Relaxed surfaces of Pb2Zr4C4Hf2Sn (P3m1)

Miller indices refer to the conventional cell with roughly a = 3.4 Å, c = 23.0 Å. A slab's termination, or an adsorbate's site, needn't be the most stable one. Unless it was free, the lattice is the bulk crystal's, which may come from another functional.

A (0001) slab (4 C, 2 Hf, 2 Pb, 1 Sn and 4 Zr atoms), relaxed in r2SCAN with the first 7 atoms held:
13
Lattice="3.3727 0 0 -1.6864 2.9209 0 0 0 34.9447" pbc="T T F"
Hf 0 0 12.487
C 1.686 0.974 13.839
Zr 0 1.947 15.012
Pb 0 0 17.515
Zr 0 1.947 20.009
C 1.686 0.974 21.188
Hf 0 0 22.545
Pb 0 0 7.233
Zr 1.686 0.974 9.95
C 0 1.947 11.121
C 0 1.947 23.903
Zr 1.686 0.974 25.084
Sn 0 0 27.688

A (10-10) slab (16 C, 8 Hf, 8 Pb, 4 Sn and 16 Zr atoms), relaxed in r2SCAN with the first 26 atoms held:
52
Lattice="3.3727 0 0 0 22.8501 0 0 0 29.6043" pbc="T T F"
C 1.686 3.672 12.368
Zr 1.686 7.578 12.368
Zr 1.686 15.288 12.368
C 1.686 19.173 12.368
Pb 0 -0.001 13.342
Hf 0 5.029 13.342
Sn 0 9.929 13.342
Pb 0 12.834 13.342
Hf 0 17.821 13.342
Zr 1.686 2.493 14.315
C 1.686 6.38 14.315
C 1.686 16.46 14.315
Zr 1.686 20.346 14.315
C 0 3.672 15.289
Zr 0 7.578 15.289
Zr 0 15.288 15.289
C 0 19.173 15.289
Pb 1.686 -0.001 16.263
Hf 1.686 5.029 16.263
Sn 1.686 9.929 16.263
Pb 1.686 12.834 16.263
Hf 1.686 17.821 16.263
Zr 0 2.493 17.236
C 0 6.38 17.236
C 0 16.46 17.236
Zr 0 20.346 17.236
Pb 0 -0.002 7.365
Zr 1.686 2.534 8.635
Zr 1.686 20.313 8.635
C 0 3.712 9.449
C 0 19.132 9.448
Pb 1.686 -0.002 10.313
Hf 1.686 4.99 10.582
Hf 1.686 17.862 10.58
Zr 0 2.456 11.433
C 0 6.396 11.414
C 0 16.446 11.419
Zr 0 20.389 11.435
C 1.686 3.656 18.183
Zr 1.686 7.617 18.172
Zr 1.686 15.234 18.179
C 1.686 19.186 18.186
Hf 0 5.061 19.026
Hf 0 17.783 19.022
Sn 0 9.938 19.226
Pb 0 12.832 19.302
C 1.686 6.33 20.128
C 1.686 16.514 20.147
Zr 0 7.519 20.989
Zr 0 15.358 21.004
Sn 1.686 9.854 22.093
Pb 1.686 12.926 22.278

A (01-11) slab (16 C, 8 Hf, 8 Pb, 4 Sn and 16 Zr atoms), relaxed in r2SCAN with the first 27 atoms held:
52
Lattice="3.3727 0 0 -1.6864 23.036 0 0 0 29.4794" pbc="T T F"
C 1.686 4.26 11.863
Sn 0 10.589 12.036
C 1.686 17.191 12.173
Hf 0 5.729 12.657
C 0 20.006 12.795
Pb 0 0.74 13.295
Zr 0 16.152 13.288
C 1.686 7.193 13.451
Zr 1.686 3.337 13.944
Hf 1.686 18.788 13.932
Zr 0 8.504 14.265
Pb 1.686 13.842 14.564
Zr 0 21.416 14.578
C 0 4.63 14.76
Sn 1.686 10.96 14.933
C 0 17.562 15.07
Hf 1.686 6.099 15.554
C 1.686 20.376 15.692
Pb 1.686 1.11 16.192
Zr 1.686 16.523 16.185
C 0 7.563 16.349
Zr 0 3.708 16.841
Hf 0 19.158 16.829
Zr 1.686 8.875 17.162
Pb 0 14.212 17.462
Zr 1.686 21.787 17.475
C 1.686 5 17.658
Pb 1.686 23 7.36
Zr 1.686 2.626 8.298
Zr 0 20.663 8.942
C 0 3.893 8.959
Hf 1.686 5.307 9.914
C 1.686 19.597 9.901
Pb 1.686 0.348 10.292
C 0 6.802 10.552
Zr 0 2.927 11.097
Hf 0 18.475 11.179
Zr 1.686 8.067 11.356
Pb 0 13.47 11.518
Zr 1.686 21.096 11.714
Sn 0 11.336 17.869
C 1.686 17.931 17.949
Hf 0 6.462 18.301
C 0 20.765 18.552
Zr 0 16.813 19.061
C 1.686 7.856 19.245
Hf 1.686 19.482 19.535
Zr 0 9.136 19.949
Sn 1.686 11.547 20.75
C 0 18.388 20.823
Pb 1.686 14.549 20.953
Zr 1.686 17.366 21.75

A (02-21) slab (32 C, 16 Hf, 16 Pb, 8 Sn and 32 Zr atoms), relaxed in r2SCAN with the first 55 atoms held:
104
Lattice="3.3727 0 0 -1.6864 45.7934 0 0 0 29.7301" pbc="T T F"
Sn 0 10.281 11.884
Zr 1.686 25.727 11.872
Zr 0 38.557 12.028
Hf 0 5.391 12.196
Zr 1.686 20.739 12.191
C 1.686 16.861 12.439
Pb 0 0.372 12.517
Zr 0 30.863 12.52
C 0 26.965 12.769
Hf 1.686 41.147 12.838
C 1.686 6.802 13.082
C 0 19.631 13.238
Pb 1.686 36.17 13.156
Zr 1.686 2.923 13.33
Sn 1.686 33.271 13.341
Zr 0 15.754 13.485
Zr 0 43.729 13.649
Hf 1.686 28.381 13.654
C 0 39.851 13.896
Zr 0 8.059 13.977
Pb 1.686 23.361 13.975
C 0 4.161 14.226
Hf 1.686 18.344 14.295
C 0 29.792 14.539
Pb 1.686 13.367 14.614
C 1.686 42.621 14.695
Sn 1.686 10.467 14.799
Zr 0 25.913 14.787
Zr 1.686 38.744 14.943
Hf 1.686 5.577 15.111
Zr 0 20.926 15.106
Pb 1.686 0.558 15.432
C 0 17.047 15.354
Zr 1.686 31.049 15.435
C 1.686 27.151 15.684
Hf 0 41.333 15.753
C 0 6.988 15.997
Pb 0 36.357 16.071
Zr 0 3.109 16.245
C 1.686 19.817 16.152
Sn 0 33.457 16.256
Zr 1.686 15.94 16.4
Hf 0 28.567 16.569
Zr 1.686 43.916 16.563
C 1.686 40.037 16.811
Zr 1.686 8.246 16.892
Pb 0 23.548 16.89
C 1.686 4.348 17.141
Hf 0 18.53 17.21
Pb 0 13.553 17.528
C 1.686 29.978 17.454
C 0 42.807 17.61
Sn 0 10.654 17.714
Zr 1.686 26.099 17.702
Zr 0 38.93 17.858
Zr 1.686 2.745 7.644
Pb 1.686 22.983 8.012
Zr 0 43.162 7.994
C 0 3.888 8.385
C 1.686 42.117 8.874
Pb 1.686 0.134 8.977
Zr 0 25.607 9.1
Zr 0 20.518 9.422
Hf 1.686 5.187 9.476
C 1.686 26.843 9.829
Hf 0 40.979 10.12
C 0 6.621 10.188
C 1.686 19.38 10.299
Zr 0 2.674 10.426
Zr 1.686 43.598 10.734
Pb 0 23.166 10.95
Hf 0 28.183 10.895
C 1.686 39.639 11.021
Zr 1.686 7.826 11.061
C 1.686 3.958 11.324
Hf 0 18.188 11.52
Pb 0 13.189 11.552
C 1.686 29.63 11.64
C 0 42.444 11.792
Hf 0 5.76 17.879
Zr 1.686 21.1 18.021
C 1.686 17.231 18.25
Zr 0 31.276 18.309
Pb 0 0.741 18.369
Hf 1.686 41.498 18.52
C 0 27.321 18.573
C 1.686 7.098 18.901
C 0 20.016 19.033
Pb 1.686 36.575 19.102
Sn 1.686 33.668 19.213
Zr 0 16.045 19.287
Hf 1.686 28.778 19.325
Zr 0 8.336 19.683
C 0 40.298 19.737
Hf 1.686 18.675 19.933
C 0 30.116 20.343
Sn 1.686 10.687 20.62
Zr 1.686 39.2 20.664
Pb 1.686 13.662 21.027
C 0 17.5 21.148
Zr 1.686 31.36 21.124
Zr 1.686 16.42 22.006
Sn 0 33.764 22.074
Pb 0 36.843 22.071

A (10-11) slab (16 C, 8 Hf, 8 Pb, 4 Sn and 16 Zr atoms), relaxed in r2SCAN with the first 29 atoms held:
52
Lattice="3.3727 0 0 1.6864 23.036 0 0 0 29.8318" pbc="T T F"
Zr 1.686 6.9 12.008
Pb 1.686 22.294 12.013
C 3.373 15.833 12.168
Hf 3.373 4.247 12.65
Zr 3.373 19.688 12.661
Zr 1.686 14.547 12.985
Zr 1.686 1.609 13.295
Sn 3.373 9.108 13.272
C 1.686 18.401 13.478
Pb 3.373 11.99 13.64
C 1.686 5.465 13.787
Hf 3.373 16.936 14.272
C 3.373 2.655 14.41
Zr 3.373 6.529 14.905
Pb 3.373 21.924 14.91
C 1.686 15.463 15.065
Hf 1.686 3.877 15.548
Zr 1.686 19.318 15.558
Zr 3.373 14.177 15.883
Zr 3.373 1.239 16.192
Sn 1.686 8.737 16.169
C 3.373 18.031 16.375
Pb 1.686 11.619 16.537
C 3.373 5.094 16.685
Hf 1.686 16.566 17.17
C 1.686 2.285 17.307
Zr 1.686 6.159 17.802
Pb 1.686 21.554 17.807
C 3.373 15.093 17.963
Zr 1.686 2.39 7.77
C 3.373 3.441 8.648
Pb 3.373 22.53 8.698
Hf 1.686 4.562 9.944
Zr 1.686 20 9.891
Zr 3.373 1.905 10.424
C 3.373 18.733 10.541
C 3.373 5.846 10.918
C 1.686 3.018 11.536
Hf 1.686 17.311 11.526
Hf 3.373 3.53 18.303
Zr 3.373 18.913 18.456
Zr 1.686 13.748 18.739
Sn 3.373 8.345 19.108
C 1.686 17.645 19.26
Pb 3.373 11.213 19.549
C 1.686 4.657 19.569
Hf 3.373 16.159 19.907
Zr 3.373 5.72 20.576
C 1.686 14.749 20.859
Zr 3.373 13.495 21.558
Sn 1.686 7.902 21.946
Pb 1.686 10.922 22.513

A (20-21) slab (32 C, 16 Hf, 16 Pb, 8 Sn and 32 Zr atoms), relaxed in r2SCAN with the first 68 atoms held:
104
Lattice="3.3727 0 0 1.6864 45.7934 0 0 0 31.3623" pbc="T T F"
Zr 3.373 25.043 11.872
Hf 1.686 40.402 11.878
C 3.373 28.922 12.12
Pb 1.686 45.42 12.199
Hf 3.373 4.646 12.52
C 1.686 18.824 12.45
Sn 3.373 9.536 12.832
C 3.373 38.982 12.763
C 1.686 26.158 12.919
Pb 3.373 12.435 13.018
Zr 3.373 42.86 13.011
Zr 1.686 30.056 13.168
Zr 1.686 2.054 13.33
Hf 3.373 17.412 13.336
C 1.686 5.932 13.578
Pb 3.373 22.43 13.657
Zr 1.686 37.75 13.66
C 1.686 41.627 13.908
Hf 3.373 27.449 13.977
C 1.686 15.992 14.221
Sn 3.373 32.339 14.29
C 3.373 3.168 14.377
Zr 1.686 19.87 14.469
Pb 3.373 35.239 14.475
Zr 3.373 7.066 14.626
Zr 1.686 24.857 14.787
Hf 3.373 40.216 14.793
C 1.686 28.736 15.035
Zr 3.373 14.76 15.118
Pb 3.373 45.233 15.114
Hf 1.686 4.46 15.435
C 3.373 18.637 15.365
Sn 1.686 9.35 15.747
C 1.686 38.795 15.678
C 3.373 25.971 15.834
Pb 1.686 12.249 15.933
Zr 1.686 42.674 15.926
Zr 3.373 29.869 16.083
Zr 3.373 1.867 16.245
Hf 1.686 17.226 16.251
C 3.373 5.746 16.493
Pb 1.686 22.244 16.571
Zr 3.373 37.564 16.575
C 3.373 41.441 16.823
Hf 1.686 27.263 16.892
C 3.373 15.805 17.136
Sn 1.686 32.153 17.205
C 1.686 2.982 17.292
Zr 3.373 19.684 17.383
Pb 1.686 35.053 17.39
Zr 1.686 6.879 17.541
Zr 3.373 24.671 17.702
Hf 1.686 40.029 17.708
Zr 1.686 14.574 18.032
C 3.373 28.55 17.95
Pb 1.686 45.047 18.029
Hf 3.373 4.273 18.35
C 1.686 18.451 18.28
C 3.373 38.609 18.593
Sn 3.373 9.163 18.662
C 1.686 25.785 18.749
Pb 3.373 12.063 18.848
Zr 3.373 42.487 18.841
Zr 1.686 29.683 18.998
Hf 3.373 17.039 19.166
C 1.686 5.56 19.408
Pb 3.373 22.057 19.486
Zr 1.686 37.377 19.49
Zr 1.686 2.464 7.748
C 3.373 3.557 8.568
Pb 3.373 45.448 8.854
Zr 1.686 25.323 9.187
Hf 1.686 4.76 9.789
C 3.373 26.422 9.997
Zr 1.686 43.032 10.209
Pb 1.686 22.495 10.327
Zr 3.373 2.157 10.451
C 3.373 6.104 10.671
C 3.373 41.766 10.908
Hf 1.686 27.621 11.236
C 1.686 3.337 11.483
Zr 1.686 7.201 11.691
Zr 3.373 20.068 11.68
Hf 3.373 27.093 19.664
C 1.686 41.273 19.723
C 1.686 15.614 20.03
Sn 3.373 31.962 20.162
Zr 1.686 19.478 20.289
Zr 3.373 6.697 20.351
Pb 3.373 34.872 20.425
Hf 3.373 39.838 20.466
Zr 3.373 14.309 20.91
C 1.686 28.3 20.857
C 3.373 18.269 21.165
C 1.686 38.504 21.527
Sn 1.686 8.861 21.599
Zr 3.373 29.43 21.791
Hf 1.686 16.834 21.882
Pb 1.686 11.743 22.335
Zr 3.373 37.293 22.301
C 3.373 15.51 22.941
Sn 1.686 31.707 23.012
Pb 1.686 34.767 23.396
Zr 1.686 14.34 23.663

A (01-13) slab (16 C, 8 Hf, 8 Pb, 4 Sn and 16 Zr atoms), relaxed in r2SCAN with the first 23 atoms held:
52
Lattice="3.3727 0 0 -1.6864 24.4726 0 0 0 28.629" pbc="T T F"
Pb 1.686 13.029 12.008
Hf 0 4.695 12.075
C 1.686 6.306 12.501
Zr 1.686 16.017 12.947
Hf 0 18.731 12.95
Zr 0 7.773 12.981
Sn 1.686 10.316 13.048
Zr 1.686 21.437 12.954
Pb 0 -0.001 13.876
Zr 1.686 2.677 13.892
C 1.686 17.809 14.346
C 0 20.691 14.283
C 0 4.126 14.379
Pb 0 14.075 14.735
Hf 1.686 5.741 14.803
C 0 7.352 15.228
Zr 1.686 8.819 15.708
Zr 0 17.063 15.675
Hf 1.686 19.777 15.677
Zr 0 22.483 15.682
Sn 0 11.362 15.775
Pb 1.686 1.045 16.604
Zr 0 3.723 16.619
Zr 1.686 19.365 7.76
Pb 1.686 22.391 7.914
Zr 1.686 0.678 8.543
C 0 2.054 8.903
C 0 18.55 8.866
Hf 1.686 3.654 9.523
C 0 5.262 9.798
Zr 0 20.464 10.225
Zr 1.686 6.697 10.27
Sn 0 9.422 10.332
Hf 1.686 17.778 10.394
Pb 0 23.381 11.028
Zr 0 1.598 11.214
C 1.686 19.657 11.571
C 1.686 3.082 11.665
C 0 16.799 11.658
C 1.686 21.711 16.952
C 1.686 5.143 17.089
C 0 18.853 17.052
Hf 0 6.735 17.381
Pb 1.686 15.108 17.863
C 1.686 8.302 17.986
Hf 0 20.762 18.215
Zr 0 9.706 18.36
Zr 1.686 18.103 18.437
Sn 1.686 12.224 18.551
C 1.686 20.057 19.748
Pb 0 16.214 20.628
Zr 0 19.29 20.874

A (01-12) slab (16 C, 8 Hf, 8 Pb, 4 Sn and 16 Zr atoms), relaxed in r2SCAN with the first 21 atoms held:
52
Lattice="3.3727 0 0 0 23.585 0 0 0 28.5155" pbc="T T F"
Zr 1.686 2.657 11.922
Sn 1.686 10.343 11.967
Zr 1.686 16.017 12.526
C 0 4.04 12.573
Hf 0 18.713 12.842
Hf 1.686 5.595 13.181
Zr 1.686 21.4 13.16
C 0 7.146 13.789
Pb 0 13.881 14.077
C 1.686 17.635 14.122
Pb 1.686 0.722 14.426
Zr 1.686 8.548 14.436
C 0 20.505 14.393
Zr 0 3.38 14.752
Sn 0 11.066 14.797
C 1.686 4.763 15.403
Zr 0 16.741 15.356
Hf 1.686 19.436 15.672
Hf 0 6.319 16.01
Zr 0 22.124 15.99
C 1.686 7.869 16.619
Zr 1.686 19.945 7.762
Pb 1.686 22.937 8.269
C 0 19.002 8.767
Zr 0 2.026 9.181
C 1.686 3.353 9.692
Hf 1.686 18.065 10.19
Zr 0 20.754 10.334
Hf 0 4.87 10.5
C 1.686 6.418 10.96
Pb 1.686 13.152 11.167
C 0 16.944 11.34
Pb 0 23.568 11.464
Zr 0 7.769 11.606
C 1.686 19.794 11.577
C 0 18.358 16.943
Zr 0 9.305 17.222
Pb 1.686 14.658 17.185
C 1.686 21.202 17.165
Pb 0 1.386 17.399
Zr 1.686 4.125 17.576
Sn 1.686 11.813 17.652
C 0 5.486 18.206
Zr 1.686 17.412 18.207
Hf 0 20.109 18.314
Hf 1.686 7.038 18.678
C 0 8.537 19.426
C 1.686 19.205 19.744
Zr 1.686 9.892 19.977
Pb 0 15.392 20.408
Sn 0 12.361 20.527
Zr 0 18.306 20.792

A (10-12) slab (16 C, 8 Hf, 8 Pb, 4 Sn and 16 Zr atoms), relaxed in r2SCAN with the first 21 atoms held:
52
Lattice="3.3727 0 0 0 23.585 0 0 0 28.522" pbc="T T F"
Pb 1.686 11.711 11.948
Zr 1.686 19.471 11.922
Zr 1.686 6.136 12.533
C 0 18.094 12.575
Hf 0 3.425 12.844
Zr 1.686 0.728 13.16
Hf 1.686 16.542 13.183
C 0 14.982 13.789
C 1.686 4.493 14.122
Sn 0 8.172 14.058
C 0 1.628 14.395
Zr 1.686 13.606 14.442
Pb 1.686 21.414 14.428
Pb 0 10.987 14.778
Zr 0 18.748 14.752
Zr 0 5.413 15.362
C 1.686 17.37 15.405
Hf 1.686 2.702 15.674
Zr 0 0.004 15.99
Hf 0 15.819 16.013
C 1.686 14.259 16.619
Zr 1.686 2.189 7.765
Pb 1.686 22.782 8.277
C 0 3.127 8.769
Zr 0 20.105 9.183
C 1.686 18.774 9.691
Hf 1.686 4.072 10.197
Zr 0 1.375 10.332
Hf 0 17.264 10.5
C 1.686 15.706 10.961
C 0 5.181 11.34
Sn 1.686 8.909 11.26
Pb 0 22.148 11.468
C 1.686 2.337 11.581
Zr 0 14.371 11.6
C 0 3.772 16.941
Sn 1.686 7.421 17.024
C 1.686 0.936 17.169
Zr 0 12.832 17.233
Pb 0 20.744 17.4
Zr 1.686 18.005 17.578
Pb 1.686 10.223 17.732
Zr 1.686 4.737 18.193
C 0 16.644 18.212
Hf 0 2.03 18.318
Hf 1.686 15.094 18.675
C 0 13.59 19.451
C 1.686 2.963 19.741
Zr 1.686 12.271 20.009
Sn 0 6.676 20.143
Pb 0 9.671 20.701
Zr 0 3.842 20.801

A (02-23) slab (32 C, 16 Hf, 16 Pb, 8 Sn and 32 Zr atoms), relaxed in r2SCAN with the first 62 atoms held:
104
Lattice="3.3727 0 0 -1.6864 46.5327 0 0 0 30.3485" pbc="T T F"
Pb 0 23.54 11.81
Zr 0 44.257 11.803
Hf 1.686 5.489 12.297
Zr 1.686 15.931 12.277
Zr 1.686 26.173 12.296
Zr 0 31.35 12.295
Pb 1.686 36.696 12.261
C 0 40.44 12.535
Hf 0 18.602 12.757
Sn 1.686 33.842 12.808
C 0 6.999 12.999
C 0 27.514 13.03
C 1.686 43.288 12.98
Pb 1.686 0.549 13.244
Zr 1.686 21.266 13.237
Zr 0 3.182 13.73
Zr 1.686 8.359 13.729
Pb 0 13.705 13.696
Hf 1.686 29.03 13.731
Zr 1.686 39.473 13.712
C 1.686 17.449 13.969
Sn 0 10.851 14.243
Hf 0 42.143 14.191
C 0 20.297 14.414
C 0 30.541 14.433
C 1.686 4.523 14.465
Pb 1.686 24.09 14.678
Zr 1.686 44.807 14.672
Zr 0 16.481 15.146
Pb 0 37.246 15.13
Hf 0 6.039 15.165
Zr 0 26.724 15.165
Zr 1.686 31.9 15.163
C 1.686 40.99 15.403
Hf 1.686 19.152 15.625
Sn 0 34.392 15.677
C 0 43.838 15.849
C 1.686 7.549 15.867
C 1.686 28.064 15.899
Pb 0 1.099 16.113
Zr 0 21.816 16.106
Zr 1.686 3.732 16.599
Zr 0 8.909 16.598
Pb 1.686 14.255 16.564
Hf 0 29.58 16.6
Zr 0 40.023 16.58
C 0 17.999 16.838
Sn 1.686 11.401 17.111
Hf 1.686 42.694 17.059
C 0 5.073 17.333
C 1.686 20.847 17.283
C 1.686 31.091 17.301
Pb 0 24.64 17.547
Zr 0 45.357 17.54
Hf 1.686 6.589 18.034
Zr 1.686 17.031 18.015
Zr 1.686 27.274 18.033
Zr 0 32.45 18.032
Pb 1.686 37.796 17.999
C 0 41.54 18.272
Hf 0 19.702 18.494
Sn 1.686 34.942 18.546
Zr 1.686 20.155 7.771
Pb 1.686 23.101 8.513
C 0 19.156 8.713
Zr 1.686 43.645 9.175
Zr 0 25.701 9.552
Pb 0 0.057 9.952
Hf 1.686 18.121 10.074
C 1.686 27.006 10.124
C 0 42.649 10.118
Zr 0 20.796 10.394
Zr 1.686 2.662 10.976
Hf 0 28.489 11.02
C 0 16.893 11.133
C 0 4.007 11.503
Hf 1.686 41.62 11.486
C 1.686 19.756 11.569
C 1.686 30.014 11.571
C 0 8.096 18.725
C 0 28.591 18.747
C 1.686 44.359 18.664
Pb 1.686 1.588 19.134
Hf 1.686 30.109 19.313
Zr 1.686 9.499 19.416
Zr 1.686 40.487 19.437
Zr 0 4.31 19.471
Pb 0 14.847 19.533
Hf 0 43.189 19.742
C 1.686 18.634 19.754
Sn 0 11.985 20.012
C 1.686 5.634 20.181
C 0 31.551 20.168
Hf 0 7.159 20.74
Zr 0 17.612 20.796
Zr 1.686 32.88 20.786
C 1.686 42.164 21.098
Sn 0 35.334 21.419
Pb 0 38.342 21.44
C 1.686 8.619 21.58
Zr 0 41.204 22.084
Zr 0 9.945 22.2
Pb 1.686 15.467 22.457
Sn 1.686 12.434 22.86
